Relaxed structures: Pm-3m RbCaF3(100) on P4/nmm SnO(001)

4 cells of RbCaF3(100) on 5 of SnO(001), with [001] along [120]; the film is strained by −4.3% and −4.3% in the plane and +1.9% along its normal. The learned potential PET-MAD placed the film on the substrate, for up to three pairs of terminations. DFT then relaxed up to 6 Å on each side of the interface, with the rest of the substrate held and the rest of the film rigid, and the same atoms of each slab alone.

The interface (20 Ca, 60 F, 50 O, 20 Rb and 50 Sn atoms), relaxed in r2SCAN+rVV10:
200
Lattice="3.7972 7.5945 0 -7.5945 3.7972 0 0 0 60.48" pbc="T T F"
Sn -3.802 1.901 7.593
Sn -0.005 1.901 7.593
Sn -3.802 5.698 7.593
Sn -0.005 5.698 7.593
Sn -3.802 9.496 7.593
O -0.006 0.004 8.754
O -1.905 1.902 8.755
O -3.803 3.801 8.754
O -0.006 3.801 8.754
O -5.702 5.699 8.755
O -1.905 5.699 8.755
O 1.892 5.699 8.755
O -3.803 7.598 8.754
O -0.006 7.598 8.754
O -1.905 9.496 8.755
Sn -5.7 3.8 9.907
Sn -1.903 3.8 9.907
Sn 1.894 3.8 9.907
Sn -1.903 7.598 9.907
Sn 1.894 7.598 9.907
Sn -3.797 1.899 12.498
Sn 0 1.899 12.498
Sn -3.797 5.696 12.498
Sn 0 5.696 12.498
Sn -3.797 9.493 12.498
O 0 0 13.65
O -1.899 1.899 13.65
O -3.797 3.797 13.65
O 0 3.797 13.65
O -5.696 5.696 13.65
O -1.899 5.696 13.65
O 1.899 5.696 13.65
O -3.797 7.594 13.65
O 0 7.594 13.65
O -1.899 9.493 13.65
Sn -5.696 3.797 14.802
Sn -1.899 3.797 14.802
Sn 1.899 3.797 14.802
Sn -1.899 7.594 14.802
Sn 1.899 7.594 14.802
Sn -3.797 1.899 17.269
Sn 0 1.899 17.269
Sn -3.797 5.696 17.269
Sn 0 5.696 17.269
Sn -3.797 9.493 17.269
O 0 0 18.421
O -1.899 1.899 18.421
O -3.797 3.797 18.421
O 0 3.797 18.421
O -5.696 5.696 18.421
O -1.899 5.696 18.421
O 1.899 5.696 18.421
O -3.797 7.594 18.421
O 0 7.594 18.421
O -1.899 9.493 18.421
Sn -5.696 3.797 19.572
Sn -1.899 3.797 19.572
Sn 1.899 3.797 19.572
Sn -1.899 7.594 19.572
Sn 1.899 7.594 19.572
Sn -3.797 1.899 22.04
Sn 0 1.899 22.04
Sn -3.797 5.696 22.04
Sn 0 5.696 22.04
Sn -3.797 9.493 22.04
O 0 0 23.191
O -1.899 1.899 23.191
O -3.797 3.797 23.191
O 0 3.797 23.191
O -5.696 5.696 23.191
O -1.899 5.696 23.191
O 1.899 5.696 23.191
O -3.797 7.594 23.191
O 0 7.594 23.191
O -1.899 9.493 23.191
Sn -5.696 3.797 24.343
Sn -1.899 3.797 24.343
Sn 1.899 3.797 24.343
Sn -1.899 7.594 24.343
Sn 1.899 7.594 24.343
Sn 0.033 1.923 26.948
Sn -3.829 5.66 26.949
Sn -0.001 5.693 26.926
Sn -3.797 9.487 26.874
Sn 0.003 9.489 26.929
O -7.559 3.792 28.034
O 1.918 5.741 28.042
O -3.834 7.588 28.038
O -1.918 9.434 28.041
O -1.871 1.895 28.06
O -3.833 3.761 28.11
O 0.039 3.826 28.102
O -1.923 5.691 28.055
O 0.003 7.591 28.115
O -5.697 5.689 28.201
Sn -5.717 3.753 29.249
Sn -5.676 7.628 29.245
Sn -1.93 7.576 29.191
Sn 1.934 7.601 29.191
Sn -1.895 3.792 29.299
F 0.064 2.696 31.738
F -3.883 4.817 31.746
Ca -0.963 0.918 32.545
Ca -2.858 6.597 32.548
Ca -4.747 2.942 32.561
Ca 0.924 4.572 32.558
F -2.808 2.014 32.71
F -1.014 5.501 32.72
F 1.871 6.547 32.707
F -1.899 8.563 32.718
F -6.638 3.859 33.002
F -4.78 7.451 32.996
Rb -0.011 7.558 34.721
F -0.981 1.052 34.785
F -4.636 2.946 34.792
F 0.818 4.566 34.791
F -2.847 6.46 34.786
Rb -3.814 9.45 34.773
Rb -1.911 3.757 34.919
Rb -5.708 5.656 34.962
Ca -0.962 0.908 37.047
F -2.861 1.858 37.047
Ca -4.759 2.807 37.047
F -0.013 2.807 37.047
F -6.658 3.756 37.047
F -3.81 4.705 37.047
Ca 0.936 4.705 37.047
F -0.962 5.655 37.047
Ca -2.861 6.604 37.047
F 1.886 6.604 37.047
F -4.759 7.553 37.047
F -1.912 8.503 37.047
F -0.962 0.908 39.308
F -4.759 2.807 39.308
Rb -1.911 3.756 39.308
F 0.936 4.705 39.308
Rb -5.709 5.655 39.308
F -2.861 6.604 39.308
Rb -0.013 7.553 39.308
Rb -3.81 9.452 39.308
Ca -0.962 0.908 41.568
F -2.861 1.858 41.568
Ca -4.759 2.807 41.568
F -0.013 2.807 41.568
F -6.658 3.756 41.568
F -3.81 4.705 41.568
Ca 0.936 4.705 41.568
F -0.962 5.655 41.568
Ca -2.861 6.604 41.568
F 1.886 6.604 41.568
F -4.759 7.553 41.568
F -1.912 8.503 41.568
F -0.962 0.908 43.828
F -4.759 2.807 43.828
Rb -1.911 3.756 43.828
F 0.936 4.705 43.828
Rb -5.709 5.655 43.828
F -2.861 6.604 43.828
Rb -0.013 7.553 43.828
Rb -3.81 9.452 43.828
Ca -0.962 0.908 46.088
F -2.861 1.858 46.088
Ca -4.759 2.807 46.088
F -0.013 2.807 46.088
F -6.658 3.756 46.088
F -3.81 4.705 46.088
Ca 0.936 4.705 46.088
F -0.962 5.655 46.088
Ca -2.861 6.604 46.088
F 1.886 6.604 46.088
F -4.759 7.553 46.088
F -1.912 8.503 46.088
F -0.962 0.911 48.341
F -4.76 2.809 48.341
Rb -1.918 3.754 48.329
F 0.936 4.708 48.341
Rb -5.715 5.653 48.329
F -2.861 6.607 48.341
Rb -0.019 7.552 48.329
Rb -3.816 9.45 48.329
Ca -0.969 0.907 50.61
F -2.871 1.851 50.579
Ca -4.766 2.806 50.61
F -0.03 2.813 50.584
F -6.668 3.749 50.579
F -3.827 4.711 50.584
Ca 0.93 4.705 50.61
F -0.972 5.648 50.579
Ca -2.868 6.603 50.61
F 1.868 6.61 50.584
F -4.769 7.547 50.579
F -1.929 8.508 50.584
Rb -1.913 3.762 52.72
Rb -5.71 5.66 52.72
Rb -0.015 7.559 52.72
Rb -3.812 9.457 52.72
F -0.958 0.916 52.857
F -4.755 2.815 52.857
F 0.941 4.714 52.857
F -2.857 6.612 52.857

The strained slab of Pm-3m RbCaF3(100) alone (20 Ca, 60 F and 20 Rb atoms), relaxed in r2SCAN+rVV10:
100
Lattice="3.7972 7.5945 0 -7.5945 3.7972 0 0 0 33.6" pbc="T T F"
F -0.431 3.018 6.639
F -6.455 4.162 6.646
F 2.292 6.404 6.648
F -4.971 7.143 6.637
F -2.334 8.707 6.63
F 0.731 9.039 6.643
Ca -0.962 0.912 6.68
Ca -4.763 2.799 6.679
F -3.408 4.5 6.655
Ca 0.934 4.709 6.678
F -0.765 6.061 6.654
Ca -2.868 6.603 6.681
F -0.965 0.913 8.893
F -4.767 2.796 8.893
Rb -1.917 3.763 8.922
F 0.937 4.706 8.892
Rb -5.71 5.657 8.924
F -2.872 6.606 8.893
Rb -0.014 7.552 8.928
Rb -3.817 9.455 8.925
Ca -0.963 0.905 11.159
F -2.861 1.854 11.159
Ca -4.76 2.804 11.159
F -0.014 2.804 11.159
F -6.659 3.753 11.159
F -3.811 4.702 11.159
Ca 0.936 4.702 11.159
F -0.963 5.652 11.159
Ca -2.861 6.601 11.159
F 1.885 6.601 11.159
F -4.76 7.55 11.159
F -1.912 8.499 11.159
F -0.963 0.905 13.42
F -4.76 2.804 13.42
Rb -1.912 3.753 13.42
F 0.936 4.702 13.42
Rb -5.709 5.652 13.42
F -2.861 6.601 13.42
Rb -0.014 7.55 13.42
Rb -3.811 9.449 13.42
Ca -0.963 0.905 15.68
F -2.861 1.854 15.68
Ca -4.76 2.804 15.68
F -0.014 2.804 15.68
F -6.659 3.753 15.68
F -3.811 4.702 15.68
Ca 0.936 4.702 15.68
F -0.963 5.652 15.68
Ca -2.861 6.601 15.68
F 1.885 6.601 15.68
F -4.76 7.55 15.68
F -1.912 8.499 15.68
F -0.963 0.905 17.94
F -4.76 2.804 17.94
Rb -1.912 3.753 17.94
F 0.936 4.702 17.94
Rb -5.709 5.652 17.94
F -2.861 6.601 17.94
Rb -0.014 7.55 17.94
Rb -3.811 9.449 17.94
Ca -0.963 0.905 20.201
F -2.861 1.854 20.201
Ca -4.76 2.804 20.201
F -0.014 2.804 20.201
F -6.659 3.753 20.201
F -3.811 4.702 20.201
Ca 0.936 4.702 20.201
F -0.963 5.652 20.201
Ca -2.861 6.601 20.201
F 1.885 6.601 20.201
F -4.76 7.55 20.201
F -1.912 8.499 20.201
Rb -1.918 3.751 22.441
Rb -5.716 5.65 22.441
Rb -0.02 7.548 22.441
Rb -3.817 9.447 22.441
F -0.963 0.907 22.453
F -4.76 2.806 22.453
F 0.936 4.705 22.453
F -2.861 6.603 22.453
Ca -0.97 0.904 24.722
F -2.871 1.847 24.691
Ca -4.767 2.803 24.722
F -0.031 2.809 24.696
F -6.669 3.746 24.691
F -3.828 4.708 24.696
Ca 0.929 4.701 24.722
F -0.973 5.645 24.691
Ca -2.868 6.6 24.722
F 1.868 6.606 24.696
F -4.77 7.543 24.691
F -1.929 8.505 24.696
Rb -1.914 3.758 26.832
Rb -5.711 5.657 26.832
Rb -0.015 7.556 26.832
Rb -3.812 9.454 26.832
F -0.959 0.913 26.97
F -4.756 2.812 26.97
F 0.94 4.71 26.97
F -2.857 6.609 26.97

The interface (20 Ca, 60 F, 50 O, 20 Rb and 50 Sn atoms), relaxed in r2SCAN+rVV10:
200
Lattice="3.7972 7.5945 0 -7.5945 3.7972 0 0 0 60.48" pbc="T T F"
Sn -3.802 1.901 7.497
Sn -0.005 1.901 7.497
Sn -3.802 5.698 7.497
Sn -0.005 5.698 7.497
Sn -3.802 9.496 7.497
O -0.006 0.004 8.659
O -1.905 1.902 8.659
O -3.803 3.801 8.659
O -0.006 3.801 8.659
O -5.702 5.699 8.659
O -1.905 5.699 8.659
O 1.892 5.699 8.659
O -3.803 7.598 8.659
O -0.006 7.598 8.659
O -1.905 9.496 8.659
Sn -5.7 3.8 9.812
Sn -1.903 3.8 9.812
Sn 1.894 3.8 9.812
Sn -1.903 7.598 9.812
Sn 1.894 7.598 9.812
Sn -3.797 1.899 12.403
Sn 0 1.899 12.403
Sn -3.797 5.696 12.403
Sn 0 5.696 12.403
Sn -3.797 9.493 12.403
O 0 0 13.555
O -1.899 1.899 13.555
O -3.797 3.797 13.555
O 0 3.797 13.555
O -5.696 5.696 13.555
O -1.899 5.696 13.555
O 1.899 5.696 13.555
O -3.797 7.594 13.555
O 0 7.594 13.555
O -1.899 9.493 13.555
Sn -5.696 3.797 14.706
Sn -1.899 3.797 14.706
Sn 1.899 3.797 14.706
Sn -1.899 7.594 14.706
Sn 1.899 7.594 14.706
Sn -3.797 1.899 17.174
Sn 0 1.899 17.174
Sn -3.797 5.696 17.174
Sn 0 5.696 17.174
Sn -3.797 9.493 17.174
O 0 0 18.325
O -1.899 1.899 18.325
O -3.797 3.797 18.325
O 0 3.797 18.325
O -5.696 5.696 18.325
O -1.899 5.696 18.325
O 1.899 5.696 18.325
O -3.797 7.594 18.325
O 0 7.594 18.325
O -1.899 9.493 18.325
Sn -5.696 3.797 19.477
Sn -1.899 3.797 19.477
Sn 1.899 3.797 19.477
Sn -1.899 7.594 19.477
Sn 1.899 7.594 19.477
Sn -3.797 1.899 21.944
Sn 0 1.899 21.944
Sn -3.797 5.696 21.944
Sn 0 5.696 21.944
Sn -3.797 9.493 21.944
O 0 0 23.096
O -1.899 1.899 23.096
O -3.797 3.797 23.096
O 0 3.797 23.096
O -5.696 5.696 23.096
O -1.899 5.696 23.096
O 1.899 5.696 23.096
O -3.797 7.594 23.096
O 0 7.594 23.096
O -1.899 9.493 23.096
Sn -5.696 3.797 24.248
Sn -1.899 3.797 24.248
Sn 1.899 3.797 24.248
Sn -1.899 7.594 24.248
Sn 1.899 7.594 24.248
Sn -3.802 1.901 26.754
Sn -0.005 1.892 26.755
Sn -3.797 5.695 26.751
Sn 0.006 5.689 26.753
Sn -3.798 9.491 26.764
O -1.908 1.899 27.911
O -3.798 3.801 27.913
O -0.001 3.788 27.912
O -5.698 5.693 27.889
O -1.892 5.69 27.902
O 1.898 5.679 27.917
O -3.784 7.588 27.912
O 0 7.592 27.887
O 3.782 7.594 27.916
O -1.898 9.503 27.915
Sn -1.898 3.796 29.048
Sn -5.697 3.802 29.069
Sn -5.696 7.585 29.067
Sn -1.893 7.588 29.063
Sn 1.89 7.593 29.068
F -0.997 1 32.663
F -4.786 2.842 32.663
F 0.852 4.811 32.66
Rb -5.768 5.722 32.695
F -2.942 6.655 32.67
Rb -0.072 7.621 32.692
Rb -3.873 9.524 32.658
Rb -1.976 3.831 32.789
Ca -1.011 0.977 34.91
F 0.413 2.644 34.935
Ca -4.82 2.867 34.911
Ca 0.881 4.786 34.909
F -4.35 5.008 34.935
Ca -2.929 6.679 34.913
F 1.345 6.925 34.937
F -4.573 8.124 34.915
F -1.484 8.323 34.941
F -3.163 10.924 34.911
F -2.681 2.395 34.995
F -1.257 5.262 34.993
F -1.001 0.97 37.182
F -4.833 2.88 37.182
F 0.893 4.775 37.181
F -2.938 6.683 37.183
Rb -1.969 3.828 37.28
Rb -5.767 5.725 37.267
Rb -0.07 7.624 37.257
Rb -3.868 9.524 37.261
Ca -1.02 0.979 39.444
F -2.919 1.929 39.444
Ca -4.817 2.878 39.444
F -0.071 2.878 39.444
F -6.716 3.827 39.444
F -3.868 4.777 39.444
Ca 0.878 4.777 39.444
F -1.02 5.726 39.444
Ca -2.919 6.675 39.444
F 1.828 6.675 39.444
F -4.817 7.625 39.444
F -1.969 8.574 39.444
F -1.02 0.979 41.704
F -4.817 2.878 41.704
Rb -1.969 3.827 41.704
F 0.878 4.777 41.704
Rb -5.767 5.726 41.704
F -2.919 6.675 41.704
Rb -0.071 7.625 41.704
Rb -3.868 9.523 41.704
Ca -1.02 0.979 43.964
F -2.919 1.929 43.964
Ca -4.817 2.878 43.964
F -0.071 2.878 43.964
F -6.716 3.827 43.964
F -3.868 4.777 43.964
Ca 0.878 4.777 43.964
F -1.02 5.726 43.964
Ca -2.919 6.675 43.964
F 1.828 6.675 43.964
F -4.817 7.625 43.964
F -1.969 8.574 43.964
F -1.02 0.979 46.225
F -4.817 2.878 46.225
Rb -1.969 3.827 46.225
F 0.878 4.777 46.225
Rb -5.767 5.726 46.225
F -2.919 6.675 46.225
Rb -0.071 7.625 46.225
Rb -3.868 9.523 46.225
Ca -1.02 0.979 48.485
F -2.919 1.929 48.485
Ca -4.817 2.878 48.485
F -0.071 2.878 48.485
F -6.716 3.827 48.485
F -3.868 4.777 48.485
Ca 0.878 4.777 48.485
F -1.02 5.726 48.485
Ca -2.919 6.675 48.485
F 1.828 6.675 48.485
F -4.817 7.625 48.485
F -1.969 8.574 48.485
F -1.021 0.98 50.738
F -4.818 2.879 50.738
F 0.877 4.777 50.738
F -2.92 6.676 50.738
Rb -1.973 3.829 50.756
Rb -5.77 5.727 50.756
Rb -0.074 7.626 50.756
Rb -3.871 9.525 50.756
Ca -1.022 0.98 52.941
Ca -4.819 2.879 52.941
Ca 0.877 4.777 52.941
Ca -2.92 6.676 52.941
F -2.922 1.926 52.958
F -0.078 2.881 52.977
F -6.72 3.824 52.958
F -3.875 4.78 52.977
F -1.024 5.723 52.958
F 1.821 6.679 52.977
F -4.821 7.621 52.958
F -1.976 8.577 52.977

The strained slab of Pm-3m RbCaF3(100) alone (20 Ca, 60 F and 20 Rb atoms), relaxed in r2SCAN+rVV10:
100
Lattice="3.7972 7.5945 0 -7.5945 3.7972 0 0 0 33.6" pbc="T T F"
F -1.029 0.987 6.635
F -4.814 2.878 6.633
Rb -1.975 3.822 6.65
F 0.88 4.778 6.635
F -2.928 6.675 6.635
Rb -3.857 9.506 6.65
Rb -5.767 5.729 6.652
Rb -0.064 7.622 6.653
Ca -1.018 0.978 8.893
F -2.67 2.426 8.916
F 0.433 2.627 8.914
Ca -4.818 2.877 8.889
Ca 0.878 4.777 8.893
F -4.375 5.027 8.916
F -1.274 5.219 8.907
Ca -2.919 6.672 8.893
F 1.322 6.929 8.918
F -4.568 8.122 8.917
F -1.47 8.322 8.907
F -3.173 10.914 8.902
F -1.017 0.978 11.167
F -4.824 2.875 11.167
Rb -1.968 3.827 11.25
F 0.871 4.777 11.168
F -2.92 6.677 11.166
Rb -5.765 5.729 11.252
Rb -0.075 7.626 11.251
Rb -3.868 9.525 11.251
Ca -1.019 0.978 13.434
F -2.918 1.928 13.434
Ca -4.816 2.877 13.434
F -0.07 2.877 13.434
F -6.715 3.826 13.434
F -3.867 4.776 13.434
Ca 0.879 4.776 13.434
F -1.019 5.725 13.434
Ca -2.918 6.674 13.434
F 1.829 6.674 13.434
F -4.816 7.624 13.434
F -1.968 8.573 13.434
F -1.019 0.978 15.694
F -4.816 2.877 15.694
Rb -1.968 3.826 15.694
F 0.879 4.776 15.694
Rb -5.766 5.725 15.694
F -2.918 6.674 15.694
Rb -0.07 7.624 15.694
Rb -3.867 9.522 15.694
Ca -1.019 0.978 17.954
F -2.918 1.928 17.954
Ca -4.816 2.877 17.954
F -0.07 2.877 17.954
F -6.715 3.826 17.954
F -3.867 4.776 17.954
Ca 0.879 4.776 17.954
F -1.019 5.725 17.954
Ca -2.918 6.674 17.954
F 1.829 6.674 17.954
F -4.816 7.624 17.954
F -1.968 8.573 17.954
F -1.019 0.978 20.215
F -4.816 2.877 20.215
Rb -1.968 3.826 20.215
F 0.879 4.776 20.215
Rb -5.766 5.725 20.215
F -2.918 6.674 20.215
Rb -0.07 7.624 20.215
Rb -3.867 9.522 20.215
Ca -1.019 0.978 22.475
F -2.918 1.928 22.475
Ca -4.816 2.877 22.475
F -0.07 2.877 22.475
F -6.715 3.826 22.475
F -3.867 4.776 22.475
Ca 0.879 4.776 22.475
F -1.019 5.725 22.475
Ca -2.918 6.674 22.475
F 1.829 6.674 22.475
F -4.816 7.624 22.475
F -1.968 8.573 22.475
F -1.02 0.979 24.728
F -4.817 2.878 24.728
Rb -1.972 3.828 24.746
F 0.878 4.777 24.728
Rb -5.769 5.726 24.746
F -2.919 6.675 24.728
Rb -0.073 7.625 24.746
Rb -3.87 9.524 24.746
Ca -1.021 0.979 26.931
F -2.921 1.925 26.948
Ca -4.818 2.878 26.931
F -6.719 3.823 26.948
Ca 0.878 4.776 26.931
F -1.023 5.722 26.948
Ca -2.92 6.675 26.931
F -4.82 7.62 26.948
F -0.077 2.88 26.967
F -3.874 4.779 26.967
F 1.822 6.678 26.967
F -1.975 8.576 26.967
